Relaxed surfaces of SrLa2Al2O7 (I4/mmm)

Miller indices refer to the conventional cell with roughly a = 3.8 Å, c = 20.1 Å. A slab's termination, or an adsorbate's site, needn't be the most stable one. Unless it was free, the lattice is the bulk crystal's, which may come from another functional.

A (001) slab (4 Al, 4 La, 14 O and 2 Sr atoms), relaxed in r2SCAN:
24
Lattice="3.7511 0 0 0 3.7511 0 0 0 34.1963" pbc="T T F"
O 0 0 7.942
La 1.876 1.876 8.282
O 1.876 0 9.92
O 0 1.876 9.92
Al 0 0 10.076
O 0 0 11.939
Sr 1.876 1.876 11.962
Al 0 0 13.777
O 1.876 0 13.985
O 0 1.876 13.985
La 1.876 1.876 15.66
O 0 0 16.09
O 1.876 1.876 18.107
La 0 0 18.536
O 1.876 0 20.211
O 0 1.876 20.211
Al 1.876 1.876 20.42
Sr 0 0 22.235
O 1.876 1.876 22.258
Al 1.876 1.876 24.12
O 1.876 0 24.276
O 0 1.876 24.276
La 0 0 25.914
O 1.876 1.876 26.254
